Relaxed structures: P213 PdGa(111) on Pm-3m LaB6(111)

3 cells of PdGa(111) on 4 of LaB6(111), with [11-2] along [10-1]; the film is strained by −2.0% and −2.0% in the plane and +2.3% along its normal. The learned potential PET-MAD placed the film on the substrate, for up to three pairs of terminations. DFT then relaxed up to 6 Å on each side of the interface, with the rest of the substrate held and the rest of the film rigid, and the same atoms of each slab alone.

The interface (120 B, 60 Ga, 20 La and 60 Pd atoms), relaxed in r2SCAN+rVV10:
260
Lattice="11.7318 0 0 -5.8659 10.16 0 0 0 38.4" pbc="T T F"
B 0.809 0.465 6.677
B 5.06 0.463 6.683
B 6.675 0.465 6.677
B 10.926 0.463 6.683
B 2.936 4.149 6.679
B 8.802 4.149 6.679
B -2.124 5.545 6.677
B 2.127 5.543 6.683
B 3.742 5.545 6.677
B 7.993 5.543 6.683
B 0.003 9.229 6.679
B 5.869 9.229 6.679
La -0.007 3.385 7.088
La 5.859 3.385 7.088
La -2.94 8.465 7.088
La 2.926 8.465 7.088
B 2.072 1.197 7.409
B 3.797 1.196 7.41
B 7.938 1.197 7.409
B 9.663 1.196 7.41
B 2.934 2.686 7.405
B 8.8 2.686 7.405
B -0.861 6.277 7.409
B 0.864 6.276 7.41
B 5.005 6.277 7.409
B 6.73 6.276 7.41
B 0.001 7.766 7.405
B 5.867 7.766 7.405
B 2.933 0.692 8.891
B 8.799 0.692 8.891
B 2.064 2.196 8.888
B 3.801 2.195 8.89
B 7.93 2.196 8.888
B 9.666 2.195 8.89
B 0 5.772 8.891
B 5.866 5.772 8.891
B -0.869 7.276 8.888
B 0.868 7.275 8.89
B 4.997 7.276 8.888
B 6.733 7.275 8.89
La -2.93 5.074 9.446
La 2.936 5.074 9.446
La -5.863 10.154 9.446
La 0.003 10.154 9.446
B -0.881 2.88 9.866
B 0.879 2.88 9.865
B 4.985 2.88 9.866
B 6.745 2.88 9.865
B -0.002 4.404 9.867
B 5.864 4.404 9.867
B -3.814 7.96 9.866
B -2.054 7.96 9.865
B 2.052 7.96 9.866
B 3.812 7.96 9.865
B -2.935 9.484 9.867
B 2.931 9.484 9.867
B 0 2.37 11.31
B 5.866 2.37 11.31
B -0.881 3.895 11.31
B 0.881 3.895 11.31
B 4.985 3.895 11.31
B 6.746 3.895 11.31
B -2.933 7.45 11.31
B 2.933 7.45 11.31
B -3.814 8.975 11.31
B -2.052 8.975 11.31
B 2.052 8.975 11.31
B 3.813 8.975 11.31
La 2.933 1.693 11.789
La 8.799 1.693 11.789
La 0 6.773 11.789
La 5.866 6.773 11.789
B 0.006 1.016 12.283
B 5.865 1.012 12.271
B -2.051 4.579 12.278
B 2.051 4.564 12.277
B 3.81 4.575 12.273
B 7.925 4.572 12.271
B -2.936 6.103 12.275
B 2.929 6.094 12.277
B -4.987 9.648 12.285
B -0.875 9.647 12.278
B 0.888 9.653 12.278
B 4.984 9.656 12.284
B 0.892 0.506 13.718
B 5.003 0.496 13.709
B 6.755 0.523 13.703
B 10.852 0.517 13.717
B 2.945 4.051 13.706
B 8.803 4.081 13.711
B -2.05 5.605 13.711
B 2.041 5.579 13.711
B 3.799 5.581 13.71
B 7.907 5.585 13.703
B 0.018 9.134 13.712
B 5.862 9.136 13.719
La 0.021 3.388 14.243
La 5.873 3.383 14.242
La -2.94 8.448 14.237
La 2.922 8.484 14.237
B 2.099 1.176 14.658
B 3.86 1.176 14.691
B 7.899 1.25 14.672
B 9.668 1.224 14.658
B 3.004 2.696 14.674
B 8.789 2.75 14.691
B 4.961 6.231 14.69
B 6.706 6.213 14.674
B -0.877 6.278 14.695
B 0.874 6.258 14.697
B 0.015 7.782 14.695
B 5.841 7.756 14.658
B 2.944 0.66 16.121
B 8.785 0.711 16.069
B 2.099 2.196 16.069
B 9.694 2.21 16.124
B 6.728 7.248 16.069
B 4.976 7.282 16.12
B 3.874 2.167 16.175
B 7.925 2.262 16.176
B 5.814 5.723 16.174
B 0.004 5.756 16.178
B -0.873 7.279 16.18
B 0.884 7.277 16.18
La 2.821 5.099 16.478
La -2.86 5.17 16.474
La 0.044 10.049 16.48
La 0.005 0.003 16.728
B -0.748 2.841 16.973
B 0.906 2.877 16.961
B -3.821 7.943 16.964
B 3.78 8.079 16.967
B -3.01 9.389 16.969
B 2.925 9.495 16.956
B 0.006 4.358 17.125
B -2.088 7.976 17.124
B 2.094 7.978 17.126
B 5.016 2.848 17.271
B 6.764 2.916 17.27
B 5.83 4.395 17.27
Pd 3.866 0.103 18.583
Pd 9.74 3.317 18.582
Pd 4.017 6.788 18.591
Ga 8.009 0.065 18.77
Ga 1.916 3.222 18.776
Ga 7.698 6.901 18.778
Pd 6.08 1.768 19.158
Pd 4.359 4.038 19.162
Pd 7.184 4.389 19.163
Pd 0.128 5.081 19.371
Pd -1.539 7.538 19.384
Pd 1.426 7.749 19.389
Pd 10.248 0.684 19.646
Pd 6.047 8.55 19.636
Pd 1.33 0.979 19.662
Ga -2.223 5.171 20.296
Ga 2.509 5.65 20.278
Ga -0.272 9.526 20.29
Ga 3.714 1.768 20.417
Ga 8.365 2.339 20.398
Ga -0.369 2.769 20.442
Ga 5.542 6.082 20.413
Ga 3.683 8.479 20.445
Ga -3.295 9.121 20.435
Pd 7.821 0.01 21.27
Pd 1.959 3.4 21.279
Pd -3.899 6.781 21.278
Ga 5.865 3.393 21.375
Ga 0.001 6.775 21.38
Ga 11.728 0.001 21.565
Pd 5.303 0.98 22.324
Pd 8.237 4.109 22.314
Pd 4.054 5.094 22.309
Pd -1.76 8.48 22.35
Pd 2.407 0.716 22.425
Pd 9.913 1.74 22.422
Pd -0.597 4.41 22.367
Pd 2.357 7.455 22.355
Pd 5.286 7.73 22.433
Ga 7.557 1.702 23.291
Ga 0.611 2.35 23.297
Ga 3.555 2.772 23.282
Ga 1.707 5.083 23.282
Ga 6.477 5.694 23.281
Ga -2.328 6.146 23.287
Ga -4.139 8.461 23.301
Ga 0.619 9.104 23.274
Ga 3.52 9.526 23.294
Pd 11.723 0.001 24.048
Pd 5.857 3.388 24.048
Pd -0.009 6.774 24.048
Ga 9.765 3.385 24.343
Ga 3.899 6.772 24.343
Ga -1.967 10.158 24.343
Pd 6.261 0.679 25.275
Pd 9.173 1.001 25.274
Pd 2.133 1.707 25.273
Pd 0.395 4.066 25.275
Pd 3.307 4.388 25.274
Pd 7.999 5.094 25.273
Pd 6.261 7.453 25.275
Pd -2.559 7.774 25.274
Pd 2.133 8.48 25.273
Ga -0.25 1.664 26.155
Ga 4.535 2.348 26.157
Ga 7.421 2.762 26.157
Ga 5.616 5.051 26.155
Ga -1.331 5.734 26.157
Ga 1.555 6.148 26.157
Ga -0.25 8.438 26.155
Ga 4.535 9.121 26.157
Ga -4.311 9.535 26.157
Pd 3.905 0 26.952
Pd 9.77 3.387 26.952
Pd 3.905 6.774 26.952
Ga 7.811 0 27.215
Ga 1.945 3.386 27.215
Ga 7.811 6.773 27.215
Pd 10.187 0.685 28.139
Pd 1.352 0.99 28.136
Pd 6.034 1.718 28.139
Pd 4.321 4.071 28.139
Pd 7.218 4.377 28.136
Pd 0.168 5.105 28.139
Pd -1.545 7.458 28.139
Pd 1.352 7.764 28.136
Pd 6.034 8.492 28.139
Ga 3.664 1.659 29.024
Ga 8.449 2.352 29.025
Ga -0.403 2.763 29.025
Ga -2.202 5.046 29.024
Ga 2.583 5.738 29.025
Ga 5.463 6.149 29.025
Ga 3.664 8.433 29.024
Ga -3.283 9.125 29.025
Ga -0.403 9.536 29.025
Pd 7.817 0.002 29.732
Pd 1.951 3.389 29.732
Pd 7.817 6.776 29.732
Ga 11.726 0.002 30.192
Ga 5.86 3.388 30.192
Ga -0.006 6.775 30.192
Pd 2.364 0.714 31.026
Pd 5.291 0.983 31.028
Pd 9.93 1.701 31.027
Pd 8.23 4.1 31.026
Pd -0.575 4.37 31.028
Pd 4.064 5.088 31.027
Pd 2.364 7.487 31.026
Pd 5.291 7.756 31.028
Pd -1.802 8.475 31.027
Ga 7.526 1.787 31.784
Ga 0.551 2.246 31.789
Ga 3.642 2.75 31.788
Ga 1.66 5.174 31.784
Ga 6.417 5.633 31.789
Ga -2.224 6.137 31.788
Ga -4.206 8.561 31.784
Ga 0.552 9.02 31.789
Ga 3.642 9.523 31.788

The strained slab of P213 PdGa(111) alone (60 Ga and 60 Pd atoms), relaxed in r2SCAN+rVV10:
120
Lattice="11.7318 0 0 -5.8659 10.16 0 0 0 26.88" pbc="T T F"
Pd 3.935 0.034 6.838
Pd -1.931 3.421 6.838
Pd 3.935 6.808 6.838
Ga 7.848 0.05 6.887
Ga 1.982 3.437 6.887
Ga -3.884 6.823 6.887
Pd 10.166 0.687 7.799
Pd 1.373 1.095 7.791
Pd 6.117 1.725 7.793
Pd 4.3 4.074 7.799
Pd 7.239 4.481 7.791
Pd 0.251 5.112 7.793
Pd -1.565 7.46 7.799
Pd 1.373 7.868 7.791
Pd 6.117 8.498 7.793
Ga 3.708 1.749 8.62
Ga 8.422 2.38 8.612
Ga -0.349 2.764 8.629
Ga -2.157 5.136 8.62
Ga 2.556 5.766 8.612
Ga 5.517 6.151 8.629
Ga 3.709 8.523 8.62
Ga -3.31 9.153 8.612
Ga -0.349 9.537 8.629
Pd 7.837 0.04 9.527
Pd 1.971 3.426 9.527
Pd -3.895 6.813 9.527
Ga 0.016 0.036 9.711
Ga 5.882 3.422 9.711
Ga 0.016 6.809 9.711
Pd 2.403 0.745 10.611
Pd 5.303 1.013 10.627
Pd 9.943 1.757 10.612
Pd 8.269 4.132 10.611
Pd -0.563 4.4 10.627
Pd 4.077 5.144 10.612
Pd 2.403 7.519 10.611
Pd 5.303 7.786 10.627
Pd -1.789 8.53 10.612
Ga 7.589 1.723 11.546
Ga 0.631 2.361 11.54
Ga 3.548 2.795 11.54
Ga 1.724 5.109 11.546
Ga 6.497 5.747 11.54
Ga -2.318 6.182 11.54
Ga -4.143 8.496 11.546
Ga 0.631 9.134 11.54
Ga 3.548 9.569 11.54
Pd 0.007 0.03 12.295
Pd 5.873 3.417 12.295
Pd 0.007 6.804 12.295
Ga 3.915 0.028 12.59
Ga -1.951 3.414 12.59
Ga 3.915 6.801 12.59
Pd 6.277 0.709 13.522
Pd 9.189 1.03 13.521
Pd 2.149 1.736 13.52
Pd 0.411 4.095 13.522
Pd 3.323 4.417 13.521
Pd 8.015 5.123 13.52
Pd 6.277 7.482 13.522
Pd -2.543 7.804 13.521
Pd 2.149 8.51 13.52
Ga -0.234 1.694 14.403
Ga 4.551 2.377 14.405
Ga 7.437 2.791 14.404
Ga 5.632 5.08 14.403
Ga -1.315 5.764 14.405
Ga 1.571 6.178 14.404
Ga -0.234 8.467 14.403
Ga 4.551 9.15 14.405
Ga -4.295 9.564 14.404
Pd 3.92 0.029 15.199
Pd -1.946 3.416 15.199
Pd 3.92 6.803 15.199
Ga 7.827 0.029 15.462
Ga 1.961 3.416 15.462
Ga -3.905 6.802 15.462
Pd 10.203 0.714 16.387
Pd 1.368 1.02 16.384
Pd 6.05 1.748 16.386
Pd 4.337 4.101 16.387
Pd 7.234 4.406 16.384
Pd 0.184 5.134 16.386
Pd -1.529 7.487 16.387
Pd 1.368 7.793 16.384
Pd 6.05 8.521 16.386
Ga 3.68 1.688 17.271
Ga 8.465 2.381 17.273
Ga -0.387 2.792 17.272
Ga -2.186 5.075 17.271
Ga 2.599 5.768 17.273
Ga 5.479 6.179 17.272
Ga 3.68 8.462 17.271
Ga -3.267 9.154 17.273
Ga -0.387 9.565 17.272
Pd 7.832 0.031 17.979
Pd 1.967 3.418 17.979
Pd -3.899 6.805 17.979
Ga 0.01 0.031 18.44
Ga 5.876 3.418 18.44
Ga 0.01 6.804 18.44
Pd 2.38 0.743 19.274
Pd 5.307 1.012 19.276
Pd 9.946 1.731 19.274
Pd 8.246 4.13 19.274
Pd -0.559 4.399 19.276
Pd 4.08 5.117 19.274
Pd 2.38 7.516 19.274
Pd 5.307 7.785 19.276
Pd -1.786 8.504 19.274
Ga 7.542 1.817 20.032
Ga 0.567 2.276 20.037
Ga 3.658 2.779 20.035
Ga 1.676 5.203 20.032
Ga 6.433 5.662 20.037
Ga -2.208 6.166 20.035
Ga -4.19 8.59 20.032
Ga 0.567 9.049 20.037
Ga 3.658 9.553 20.035

The interface (120 B, 60 Ga, 20 La and 60 Pd atoms), relaxed in r2SCAN+rVV10:
260
Lattice="11.7318 0 0 -5.8659 10.16 0 0 0 40.32" pbc="T T F"
B 0.809 0.465 7.294
B 5.06 0.463 7.3
B 6.675 0.465 7.294
B 10.926 0.463 7.3
B 2.936 4.149 7.296
B 8.802 4.149 7.296
B -2.124 5.545 7.294
B 2.127 5.543 7.3
B 3.742 5.545 7.294
B 7.993 5.543 7.3
B 0.003 9.229 7.296
B 5.869 9.229 7.296
La -0.007 3.385 7.705
La 5.859 3.385 7.705
La -2.94 8.465 7.705
La 2.926 8.465 7.705
B 2.072 1.197 8.026
B 3.797 1.196 8.027
B 7.938 1.197 8.026
B 9.663 1.196 8.027
B 2.934 2.686 8.022
B 8.8 2.686 8.022
B -0.861 6.277 8.026
B 0.864 6.276 8.027
B 5.005 6.277 8.026
B 6.73 6.276 8.027
B 0.001 7.766 8.022
B 5.867 7.766 8.022
B 2.933 0.692 9.508
B 8.799 0.692 9.508
B 2.064 2.196 9.505
B 3.801 2.195 9.507
B 7.93 2.196 9.505
B 9.666 2.195 9.507
B 0 5.772 9.508
B 5.866 5.772 9.508
B -0.869 7.276 9.505
B 0.868 7.275 9.507
B 4.997 7.276 9.505
B 6.733 7.275 9.507
La -2.93 5.074 10.063
La 2.936 5.074 10.063
La -5.863 10.154 10.063
La 0.003 10.154 10.063
B -0.881 2.88 10.482
B 0.879 2.88 10.482
B 4.985 2.88 10.482
B 6.745 2.88 10.482
B -0.002 4.404 10.484
B 5.864 4.404 10.484
B -3.814 7.96 10.482
B -2.054 7.96 10.482
B 2.052 7.96 10.482
B 3.812 7.96 10.482
B -2.935 9.484 10.484
B 2.931 9.484 10.484
B 0 2.37 11.927
B 5.866 2.37 11.927
B -0.881 3.895 11.927
B 0.881 3.895 11.927
B 4.985 3.895 11.927
B 6.746 3.895 11.927
B -2.933 7.45 11.927
B 2.933 7.45 11.927
B -3.814 8.975 11.927
B -2.052 8.975 11.927
B 2.052 8.975 11.927
B 3.813 8.975 11.927
La 2.933 1.693 12.405
La 8.799 1.693 12.405
La 0 6.773 12.405
La 5.866 6.773 12.405
B 0.02 1.01 12.886
B 5.85 1.009 12.881
B -2.054 4.588 12.886
B 2.058 4.568 12.912
B 3.822 4.572 12.919
B 7.913 4.592 12.89
B -2.934 6.109 12.902
B 2.943 6.097 12.914
B -4.974 9.645 12.892
B -0.891 9.647 12.895
B 0.865 9.643 12.88
B 5.002 9.635 12.886
B 0.902 0.496 14.329
B 4.982 0.506 14.331
B 6.74 0.498 14.294
B 10.867 0.494 14.299
B 8.804 4.067 14.297
B -2.049 5.592 14.335
B 2.055 5.589 14.348
B 7.921 5.593 14.348
B -0.005 9.137 14.325
B 5.886 9.127 14.325
B 2.936 4.051 14.358
B 3.83 5.592 14.369
La -0.005 3.382 14.8
La 5.87 3.391 14.823
La 2.923 8.468 14.842
La -2.912 8.454 14.863
B 7.934 1.177 15.198
B 9.672 1.17 15.218
B 8.804 2.685 15.191
B 2.069 1.139 15.347
B 3.819 1.164 15.336
B 2.928 2.689 15.348
B -0.889 6.265 15.328
B 0.878 6.271 15.321
B -0.004 7.798 15.318
B 5.912 7.802 15.347
B 5.004 6.28 15.373
B 6.778 6.281 15.364
B 7.928 2.202 16.62
B 9.664 2.202 16.643
B 8.781 0.684 16.672
B 2.962 0.638 16.821
B 2.058 2.164 16.802
B 3.803 2.175 16.804
B 0.008 5.774 16.784
B 5.898 5.809 16.846
B -0.901 7.299 16.752
B 0.89 7.288 16.768
B 5.013 7.322 16.814
B 6.799 7.319 16.833
La 11.624 0.072 17.048
La 5.965 0.125 17.118
La 8.767 4.908 17.162
La 2.921 5.079 17.156
B 6.721 2.91 17.449
B -0.858 2.913 17.492
B 0.804 2.864 17.643
B 5.062 2.911 17.604
B 0.016 4.331 17.618
B 2.9 9.48 17.618
B 5.903 4.364 17.687
B 2.108 7.981 17.679
B 3.798 8.069 17.677
B -2.019 7.966 17.832
B -3.76 7.999 17.873
B -2.866 9.471 17.897
Pd 0.938 6.585 19.267
Pd -0.52 2.158 19.525
Pd -2.032 6.402 19.509
Pd 4.095 9.587 19.527
Pd -4.586 9.714 19.503
Pd 4.031 2.872 19.564
Pd 6.867 3.111 19.584
Pd 5.196 5.466 19.552
Pd -0.856 8.955 19.569
Ga 1.711 8.935 20.023
Ga 8.734 1.541 20.135
Ga -0.239 4.558 20.242
Ga 1.776 2.058 20.27
Ga 2.742 4.94 20.338
Ga 5.702 7.827 20.299
Ga 5.774 1.039 20.387
Ga 7.55 5.474 20.387
Ga -3.04 8.285 20.627
Pd 9.276 3.821 21.102
Pd 3.351 7.237 21.09
Pd 3.435 0.506 21.244
Ga 11.299 0.434 21.413
Ga -0.449 7.221 21.42
Ga 5.358 3.84 21.535
Pd 2.952 9.896 22.224
Pd 7.187 2.124 22.314
Pd 0.085 2.881 22.274
Pd 2.98 3.163 22.32
Pd 1.274 5.516 22.301
Pd 5.918 6.26 22.34
Pd -2.885 6.48 22.396
Pd -4.595 8.909 22.444
Pd 0.079 9.621 22.356
Ga 1.82 1.107 23.241
Ga 4.76 1.529 23.236
Ga 9.547 2.147 23.17
Ga 7.704 4.433 23.23
Ga -1.126 4.873 23.218
Ga 3.637 5.569 23.217
Ga 1.85 7.851 23.203
Ga 4.682 8.298 23.179
Ga -2.192 8.938 23.272
Pd 11.215 0.464 24.001
Pd -0.476 7.218 23.994
Pd 5.362 3.861 24.058
Ga 7.367 0.445 24.263
Ga 1.455 3.844 24.277
Ga 7.323 7.205 24.321
Pd 3.242 2.139 25.216
Pd 7.931 2.843 25.218
Pd -0.889 3.168 25.216
Pd -2.624 5.526 25.216
Pd 2.065 6.229 25.218
Pd 4.977 6.555 25.216
Pd 3.242 8.912 25.216
Pd -3.801 9.616 25.218
Pd -0.889 9.942 25.216
Ga 9.688 1.083 26.098
Ga 0.842 1.501 26.1
Ga 5.623 2.182 26.1
Ga 3.822 4.47 26.098
Ga 6.707 4.888 26.1
Ga -0.243 5.568 26.1
Ga -2.044 7.856 26.098
Ga 0.841 8.275 26.1
Ga 5.623 8.955 26.1
Pd 7.339 0.46 26.879
Pd 1.473 3.847 26.879
Pd 7.339 7.234 26.879
Ga 3.429 0.456 27.173
Ga 9.295 3.843 27.173
Ga 3.429 7.23 27.173
Pd -0.656 2.15 28.071
Pd 4.004 2.852 28.075
Pd 6.932 3.153 28.073
Pd 5.21 5.536 28.071
Pd -1.862 6.238 28.075
Pd 1.066 6.539 28.073
Pd -0.656 8.923 28.071
Pd 4.004 9.625 28.075
Pd -4.8 9.926 28.073
Ga 5.778 1.085 28.993
Ga 8.665 1.502 28.994
Ga 1.71 2.179 28.994
Ga -0.088 4.472 28.993
Ga 2.8 4.889 28.994
Ga 7.576 5.566 28.994
Ga 5.778 7.859 28.993
Ga -3.066 8.275 28.994
Ga 1.71 8.953 28.994
Pd 3.43 0.463 29.726
Pd 9.296 3.85 29.726
Pd 3.43 7.237 29.726
Ga 11.249 0.46 29.992
Ga 5.383 3.847 29.992
Ga -0.482 7.233 29.992
Pd 7.195 2.139 30.971
Pd 0.093 2.885 30.973
Pd 2.996 3.139 30.975
Pd 1.329 5.526 30.971
Pd 5.959 6.271 30.973
Pd -2.87 6.526 30.975
Pd -4.537 8.912 30.971
Pd 0.093 9.658 30.973
Pd 2.996 9.913 30.975
Ga 1.872 1.07 31.898
Ga 4.734 1.509 31.902
Ga 9.549 2.193 31.906
Ga 7.738 4.457 31.898
Ga -1.132 4.896 31.902
Ga 3.683 5.58 31.906
Ga 1.872 7.843 31.898
Ga 4.734 8.283 31.902
Ga -2.183 8.967 31.906
Pd 11.253 0.462 32.424
Pd 5.387 3.849 32.424
Pd -0.479 7.235 32.424
Ga 7.334 0.468 33.084
Ga 1.468 3.854 33.084
Ga 7.334 7.241 33.084

The strained slab of P213 PdGa(111) alone (60 Ga and 60 Pd atoms), relaxed in r2SCAN+rVV10:
120
Lattice="11.7318 0 0 -5.8659 10.16 0 0 0 26.88" pbc="T T F"
Pd -0.653 2.068 6.704
Pd 4.091 2.842 6.7
Pd 6.914 3.181 6.705
Pd 5.213 5.455 6.704
Pd -1.775 6.228 6.7
Pd 1.048 6.568 6.705
Pd -0.653 8.842 6.704
Pd 4.091 9.615 6.7
Pd -4.818 9.954 6.705
Ga 5.785 1.025 7.267
Ga 8.666 1.518 7.264
Ga 1.772 2.168 7.29
Ga -0.081 4.411 7.267
Ga 2.8 4.905 7.264
Ga 7.638 5.555 7.29
Ga 5.785 7.798 7.267
Ga -3.066 8.292 7.264
Ga 1.772 8.941 7.29
Pd 3.452 0.442 8.191
Pd 9.318 3.829 8.191
Pd 3.452 7.215 8.191
Ga 11.266 0.431 8.571
Ga 5.4 3.818 8.571
Ga -0.466 7.205 8.571
Pd 7.201 2.08 9.415
Pd 0.128 2.853 9.427
Pd 2.999 3.124 9.417
Pd 1.335 5.466 9.415
Pd 5.994 6.24 9.427
Pd -2.867 6.511 9.417
Pd -4.531 8.853 9.415
Pd 0.128 9.627 9.427
Pd 2.999 9.898 9.417
Ga 1.881 1.038 10.255
Ga 4.754 1.494 10.257
Ga 9.565 2.157 10.264
Ga 7.746 4.425 10.255
Ga -1.112 4.881 10.257
Ga 3.7 5.544 10.264
Ga 1.881 7.811 10.255
Ga 4.754 8.268 10.257
Ga -2.166 8.931 10.264
Pd 11.27 0.438 11.083
Pd 5.404 3.824 11.083
Pd -0.462 7.211 11.083
Ga 7.37 0.444 11.369
Ga 1.504 3.831 11.369
Ga 7.37 7.217 11.369
Pd 3.271 2.125 12.279
Pd 7.959 2.829 12.28
Pd -0.861 3.154 12.278
Pd -2.595 5.512 12.279
Pd 2.093 6.215 12.28
Pd 5.005 6.541 12.278
Pd 3.271 8.898 12.279
Pd -3.773 9.602 12.28
Pd -0.861 9.928 12.278
Ga 9.716 1.069 13.16
Ga 0.87 1.488 13.162
Ga 5.651 2.168 13.162
Ga 3.851 4.456 13.16
Ga 6.736 4.874 13.162
Ga -0.215 5.554 13.162
Ga -2.015 7.843 13.16
Ga 0.87 8.261 13.162
Ga 5.651 8.941 13.162
Pd 7.367 0.446 13.941
Pd 1.501 3.833 13.941
Pd 7.367 7.22 13.941
Ga 3.458 0.443 14.235
Ga 9.323 3.829 14.235
Ga 3.458 7.216 14.235
Pd -0.628 2.136 15.133
Pd 4.033 2.838 15.137
Pd 6.96 3.139 15.135
Pd 5.238 5.522 15.133
Pd -1.833 6.224 15.137
Pd 1.094 6.525 15.135
Pd -0.628 8.909 15.133
Pd 4.033 9.611 15.137
Pd -4.772 9.912 15.135
Ga 5.806 1.071 16.055
Ga 8.694 1.488 16.057
Ga 1.739 2.165 16.057
Ga -0.06 4.458 16.055
Ga 2.828 4.875 16.057
Ga 7.605 5.552 16.057
Ga 5.806 7.845 16.055
Ga -3.038 8.262 16.057
Ga 1.739 8.939 16.057
Pd 3.458 0.449 16.788
Pd 9.324 3.836 16.788
Pd 3.458 7.223 16.788
Ga 11.278 0.446 17.054
Ga 5.412 3.833 17.054
Ga -0.454 7.219 17.054
Pd 7.223 2.125 18.034
Pd 0.121 2.871 18.035
Pd 3.025 3.125 18.037
Pd 1.357 5.512 18.034
Pd 5.987 6.257 18.035
Pd -2.841 6.512 18.037
Pd -4.509 8.898 18.034
Pd 0.121 9.644 18.035
Pd 3.025 9.899 18.037
Ga 1.9 1.056 18.96
Ga 4.762 1.495 18.964
Ga 9.577 2.179 18.969
Ga 7.766 4.443 18.96
Ga -1.104 4.882 18.964
Ga 3.711 5.566 18.969
Ga 1.9 7.829 18.96
Ga 4.762 8.269 18.964
Ga -2.155 8.953 18.969
Pd 11.282 0.448 19.486
Pd 5.416 3.835 19.486
Pd -0.45 7.221 19.486
Ga 7.363 0.454 20.146
Ga 1.497 3.841 20.146
Ga 7.363 7.227 20.146
